Relaxed surfaces of Bi6MoO12 (R-3)

Miller indices refer to the conventional cell with roughly a = 10.4 Å, c = 9.4 Å. A slab's termination, or an adsorbate's site, needn't be the most stable one. Unless it was free, the lattice is the bulk crystal's, which may come from another functional.

A (14-50) slab (36 Bi, 6 Mo and 72 O atoms), relaxed in r2SCAN:
114
Lattice="9.354 0 0 -3.118 15.8976 0 0 0 28.3662" pbc="T T F"
Bi 3.453 1.076 7.45
Bi 3.134 14.79 7.51
O 5.757 0.901 7.716
O 0.609 14.943 7.71
O 1.303 0.723 8.192
O 5.142 15.216 8.193
Mo 0.157 -0.001 9.35
O 3.649 1.962 9.296
Bi 3.021 4.489 9.326
Bi 6.419 2.352 9.438
Bi 0.186 6.675 9.379
Bi 0.173 13.657 9.414
O 2.663 14.001 9.355
O -1.906 14.328 9.548
O 8.406 1.576 9.613
O 0.638 4.667 9.579
O 2.62 6.585 9.633
O 5.152 4.835 9.942
O 7.574 6.273 10.214
O 5.257 14.918 10.911
O 1.062 0.77 10.968
O 5.867 1.033 10.972
O 0.563 14.962 10.98
O 2.734 3.74 11.243
O 7.275 3.766 11.18
Mo 6.168 5.665 11.244
O 0.63 7.608 11.199
Bi 2.992 7.958 11.233
Bi 6.146 12.611 11.195
Bi 0.044 3.309 11.28
O 5.192 7.178 11.282
Bi -0.323 10.224 11.279
Bi 3.179 1.162 11.402
Bi 3.163 14.771 11.361
O -0.419 12.336 11.499
O 6.793 10.491 11.628
O 1.881 10.56 11.963
O 4.17 12.261 12.033
O 5.228 4.773 12.671
O 0.599 4.751 12.938
O 7.286 6.269 12.864
O 2.799 6.709 12.888
O 4.164 9.748 13.136
O -2.597 13.34 13.063
Bi 0.044 0.01 13.159
Bi 6.336 2.287 13.173
Bi 3.059 4.548 13.243
Bi 6.231 9.102 13.182
O -0.546 9.412 13.17
Mo 2.989 11.334 13.192
Bi -0.132 13.651 13.201
Bi -0.023 6.779 13.335
O 1.983 12.918 13.34
O 6.754 0.162 13.508
O 8.888 2.149 13.467
O 2.146 0.433 13.584
O 4.173 2.046 13.7
O 2.063 10.445 14.666
O 4.09 12.058 14.782
O 6.702 10.342 14.9
O -0.518 12.328 14.858
Bi 6.259 5.712 15.032
O 1.135 15.471 15.027
Bi 3.177 7.943 15.124
Mo 3.247 1.157 15.175
O 2.072 2.743 15.23
O 6.782 3.079 15.196
Bi 0.005 3.389 15.185
Bi -0.1 10.204 15.193
Bi 6.192 12.481 15.207
Bi 3.25 14.738 15.165
O 5.715 15.049 15.304
O 5.637 7.74 15.428
O 3.437 5.782 15.479
O -1.05 6.222 15.503
O 1.008 7.718 15.695
O 2.066 0.23 16.333
O 4.355 1.931 16.403
O 8.797 2 16.738
O 6.655 0.155 16.867
Bi 3.057 11.329 16.964
Bi -0.045 13.617 17.005
Bi 6.559 2.267 17.087
Bi 3.244 4.533 17.133
O 1.044 5.313 17.085
Mo 0.068 6.826 17.123
O 3.502 8.751 17.124
Bi 6.192 9.182 17.086
O 5.606 4.883 17.167
O -1.039 8.725 17.186
Bi -3.028 15.778 17.171
O 0.369 11.457 17.394
O 5.174 11.721 17.398
O 2.555 13.427 17.386
O -2.139 13.471 17.455
O 8.016 6.218 18.152
O 1.084 7.656 18.424
O 3.616 5.906 18.733
O 5.598 7.824 18.787
O 7.184 10.915 18.753
O 5.024 14.06 18.818
Bi -0.183 10.139 18.929
Bi 6.05 5.816 18.987
Bi 3.215 8.002 19.04
Mo 6.079 12.492 19.016
O 0.455 14.387 19.011
Bi 2.945 14.732 18.952
O 2.587 10.529 19.07
O 4.933 11.768 20.174
O -2.024 13.172 20.173
O 0.479 11.59 20.65
O 2.509 13.446 20.657
Bi 2.783 11.415 20.916
Bi -0.016 13.598 20.857

A (10-10) slab (24 Bi, 4 Mo and 48 O atoms), relaxed in r2SCAN:
76
Lattice="9.354 0 0 0 10.4074 0 0 0 27.8965" pbc="T T F"
Bi 6.246 4.402 7.492
O 3.796 4.547 7.768
Bi 3.334 6.557 7.849
O 5.855 6.375 8.033
O 8.345 4.608 8.162
O 1.369 6.071 8.645
Bi 3.232 2.952 9.202
O 5.86 3.301 9.174
O 1.223 3.54 9.502
Mo 0.044 5.166 9.536
O 3.843 7.164 9.757
O 8.344 6.605 9.937
Bi 6.183 7.417 9.913
Bi 2.809 9.611 10.348
Bi 9.316 1.589 10.694
O 0.607 9.848 10.731
O 8.377 3.977 10.833
O 2.739 1.255 10.947
O 3.731 3.94 10.982
O 5.043 9.845 11.047
Bi 6.24 3.696 11.274
O 1.001 5.624 11.343
O 5.912 5.879 11.291
O 7.348 1.096 11.556
Bi 3.098 5.892 11.86
Bi 0.004 8.188 12.042
O 2.635 8.474 12.082
O 7.281 8.837 12.108
Mo 6.098 10.395 12.406
O 0.601 2.021 12.632
O 5.125 1.514 12.831
Bi 2.953 2.232 12.876
Bi 0.045 4.51 13.181
O 6.698 4.591 13.635
O 2.16 4.826 13.679
Bi 6.335 6.709 13.678
O 5.161 9.296 13.738
O 8.832 6.498 13.947
O 0.522 9.113 13.95
O 7.194 0.378 14.218
O 4.193 6.315 14.159
Bi 3.019 8.902 14.218
O 2.656 0.613 14.261
Bi 9.309 0.694 14.716
Bi 6.401 2.972 15.02
O 4.229 3.69 15.066
O 8.753 3.183 15.264
Mo 3.256 5.216 15.49
O 2.073 6.774 15.788
O 6.719 7.137 15.814
Bi 9.35 7.423 15.855
Bi 6.256 9.72 16.036
O 2.006 4.108 16.341
Bi 3.114 1.508 16.622
O 3.442 9.732 16.606
O 8.353 9.988 16.554
O 4.311 5.766 16.849
O 5.623 1.264 16.914
O 6.615 3.949 16.949
O 0.977 1.227 17.063
Bi 0.038 3.615 17.202
O 8.747 5.763 17.166
Bi 6.545 6 17.549
Bi 3.171 8.194 17.984
O 1.01 9.006 17.96
O 5.511 8.447 18.139
Mo 9.31 0.038 18.361
O 8.131 1.664 18.395
O 3.494 1.903 18.723
Bi 6.122 2.252 18.695
O 7.985 9.54 19.252
O 1.009 0.596 19.734
O 3.499 9.236 19.863
Bi 6.02 9.055 20.047
O 5.558 0.657 20.129
Bi 3.108 0.802 20.405

A (11-20) slab (12 Bi, 2 Mo and 24 O atoms), relaxed in r2SCAN with the first 16 atoms held:
38
Lattice="6.7696 0 0 -2.4612 8.3027 0 0 0 24.2612" pbc="T T F"
O 4.245 4.266 10.157
Bi 3.375 1.833 10.279
O 6.245 1.498 10.624
O 1.362 5.762 10.777
Bi -0.067 3.619 11.017
O 4.137 7.166 11.077
O 1.981 3.041 11.405
Bi 3.221 5.283 11.768
Bi -0.143 7.171 12.494
O 3.558 1.11 12.857
Bi 5.606 0.533 13.244
O -1.059 5.288 13.184
O 1.716 6.692 13.485
O -0.706 2.654 13.637
Bi 2.164 2.319 13.982
O -1.168 8.188 14.104
Bi 1.141 3.056 7.399
O 2.275 5.248 7.747
O 0.363 1.17 8.11
Bi 4.297 4.704 8.09
O 2.944 2.61 8.293
O -1.959 6.76 8.516
Bi 0.967 6.573 8.84
O 0.027 4.015 8.877
O 2.476 8.065 9.11
Mo 0.017 0 9.502
O 1.933 0.19 10.074
O 3.606 3.961 14.187
Mo 5.522 4.151 14.76
O 0.601 4.389 15.151
O 5.512 0.136 15.385
Bi 2.111 5.882 15.421
O 5.037 5.694 15.746
O 2.595 1.541 15.969
O 5.176 2.981 16.152
Bi -1.219 7.75 16.171
O 0.803 7.206 16.514
Bi 4.398 1.095 16.862

A (21-31) slab (24 Bi, 4 Mo and 48 O atoms), relaxed in r2SCAN:
76
Lattice="6.7696 0 0 -3.0778 13.4975 0 0 0 26.8511" pbc="T T F"
O 0.247 11.717 7.765
O 0.51 2.843 7.878
O 3.145 1.398 7.955
O 0.176 7.578 8.032
O 4.208 9.294 7.968
O 4.039 5.954 8.166
Bi 1.491 9.494 8.429
Bi 1.541 13.17 8.444
O 0.721 0.289 8.719
Bi -1.719 11.25 8.673
Mo 1.597 1.836 8.766
Bi 4.717 4.091 8.794
Bi 1.52 5.965 8.891
Bi -1.723 7.69 9.01
O 2.53 3.646 9.419
O 2.443 11.215 9.541
O -0.339 5.19 9.645
O -0.263 9.875 9.743
O 2.232 8.028 9.894
O 0.97 13.365 10.478
O 1.544 1.692 10.721
O -1.897 11.815 10.936
O 4.526 4.232 11.019
O 1.823 5.947 11.182
Bi 2.534 11.642 11.598
Bi 5.774 1.916 11.727
Bi 2.481 3.68 11.675
O 4.189 7.218 11.769
Bi -0.735 5.569 11.888
Mo 2.458 7.701 11.866
Bi -0.894 9.703 11.89
Bi -0.737 13.379 11.897
O 2.908 9.507 12.04
O 0.577 8.151 12.288
O 0.461 11.258 12.468
O -0.041 3.562 12.614
O 3.913 2.013 12.733
O 0.022 0.572 13.126
O 2.439 7.089 13.725
O 5.318 5.648 14.118
O 2.502 4.099 14.237
O -1.077 9.9 14.383
O -1.193 13.008 14.563
O 3.245 11.652 14.811
Bi 3.196 2.092 14.963
Bi 0.12 7.78 14.955
Bi 0.278 11.455 14.961
Mo 3.694 13.457 14.985
O 5.041 0.443 15.082
Bi 3.457 5.745 15.124
Bi -0.02 3.981 15.176
Bi 3.619 9.517 15.253
O 0.638 1.714 15.669
O 4.705 3.428 15.832
O 1.28 9.343 15.915
O 0.917 5.969 16.13
O -1.587 7.793 16.373
O -2.849 13.131 16.957
O -0.354 11.284 17.108
O 2.8 2.471 17.206
O 3.709 9.943 17.31
O -0.069 4.015 17.432
Bi 1.107 13.468 17.841
Bi 0.941 1.696 17.96
Bi 4.514 3.57 18.057
Mo 0.864 5.825 18.085
O 1.74 7.372 18.133
Bi 1.103 9.909 18.178
Bi 4.612 7.988 18.407
Bi -2.108 11.664 18.422
O 5.192 1.707 18.685
O 2.285 0.083 18.819
O -0.684 6.263 18.896
O 1.945 11.865 18.883
O 1.951 4.818 18.973
O -0.864 9.441 19.086
